Relaxed structures: TaS2

In TaS2, one Ta atom in 12 (site 1 of 2) was replaced by Ge or Gd. All runs used one cell of 36 atoms, in which the atoms and the lattice relaxed.

Ge substituting for Ta (site 1 of 2) in TaS2 (P63/mmc), 1 in 12, relaxed in rVV10:
{"group": "P-31m", "cell": {"a": 5.931, "c": 23.73}, "sites": [["Ge", "1a", 0, 0, 0], ["S", "6k", 0, 0.3333, 0.6849], ["S", "6k", 0, 0.3333, 0.4355], ["S", "6k", 0, 0.3335, 0.8158], ["S", "6k", 0, 0.341, 0.0628], ["Ta", "1b", 0, 0, 0.5], ["Ta", "2c", "1/3", "2/3", 0], ["Ta", "2d", "1/3", "2/3", 0.5], ["Ta", "2e", 0, 0, 0.2496], ["Ta", "4h", "1/3", "2/3", 0.2497]]}

Ge substituting for Ta (site 1 of 2) in TaS2 (P63/mmc), 1 in 12, relaxed in r2SCAN+D3(BJ):
{"group": "P-31m", "cell": {"a": 5.844, "c": 23.631}, "sites": [["Ge", "1a", 0, 0, 0], ["S", "6k", 0, 0.3331, 0.0615], ["S", "6k", 0, 0.3332, 0.6855], ["S", "6k", 0, "1/3", 0.4361], ["S", "6k", 0, 0.3337, 0.815], ["Ta", "1b", 0, 0, 0.5], ["Ta", "2c", "1/3", "2/3", 0], ["Ta", "2d", "1/3", "2/3", 0.5], ["Ta", "2e", 0, 0, 0.2497], ["Ta", "4h", "1/3", "2/3", 0.2498]]}

Ge substituting for Ta (site 1 of 2) in TaS2 (P63/mmc), 1 in 12, relaxed in HSE06+D3(BJ):
{"group": "P-31m", "cell": {"a": 5.761, "c": 22.681}, "sites": [["Ge", "1a", 0, 0, 0], ["S", "6k", 0, 0.3319, 0.0644], ["S", "6k", 0, 0.3331, 0.6826], ["S", "6k", 0, 0.3333, 0.4329], ["S", "6k", 0, 0.3339, 0.8176], ["Ta", "1b", 0, 0, 0.5], ["Ta", "2c", "1/3", "2/3", 0], ["Ta", "2d", "1/3", "2/3", 0.5], ["Ta", "2e", 0, 0, 0.2498], ["Ta", "4h", "1/3", "2/3", 0.25]]}

Gd substituting for Ta (site 1 of 2) in TaS2 (P63/mmc), 1 in 12, spin-polarized, relaxed in rVV10:
{"group": "P-31m", "cell": {"a": 5.956, "c": 23.767}, "sites": [["Gd", "1a", 0, 0, 0], ["S", "6k", 0, 0.333, 0.8144], ["S", "6k", 0, 0.3333, 0.4359], ["S", "6k", 0, 0.3334, 0.6842], ["S", "6k", 0, 0.3608, 0.0659], ["Ta", "1b", 0, 0, 0.5], ["Ta", "2c", "1/3", "2/3", 0], ["Ta", "2d", "1/3", "2/3", 0.5], ["Ta", "2e", 0, 0, 0.2506], ["Ta", "4h", "1/3", "2/3", 0.2506]]}

Gd substituting for Ta (site 1 of 2) in TaS2 (P63/mmc), 1 in 12, spin-polarized, relaxed in r2SCAN+D3(BJ) (doubtful):
{"group": "P-31m", "cell": {"a": 5.883, "c": 23.751}, "sites": [["Gd", "1a", 0, 0, 0], ["S", "6k", 0, 0.3329, 0.8137], ["S", "6k", 0, 0.3333, 0.4368], ["S", "6k", 0, 0.3335, 0.6851], ["S", "6k", 0, 0.3614, 0.0651], ["Ta", "1b", 0, 0, 0.5], ["Ta", "2c", "1/3", "2/3", 0], ["Ta", "2d", "1/3", "2/3", 0.5], ["Ta", "2e", 0, 0, 0.2506], ["Ta", "4h", "1/3", "2/3", 0.2505]]}

Gd substituting for Ta (site 1 of 2) in TaS2 (P63/mmc), 1 in 12, spin-polarized, relaxed in HSE06+D3(BJ) (doubtful):
{"group": "P-31m", "cell": {"a": 5.802, "c": 22.8}, "sites": [["Gd", "1a", 0, 0, 0], ["S", "6k", 0, 0.3327, 0.8166], ["S", "6k", 0, 0.3333, 0.4337], ["S", "6k", 0, 0.3336, 0.6825], ["S", "6k", 0, 0.3616, 0.0682], ["Ta", "1b", 0, 0, 0.5], ["Ta", "2c", "1/3", "2/3", 0], ["Ta", "2d", "1/3", "2/3", 0.5], ["Ta", "2e", 0, 0, 0.2505], ["Ta", "4h", "1/3", "2/3", 0.2504]]}
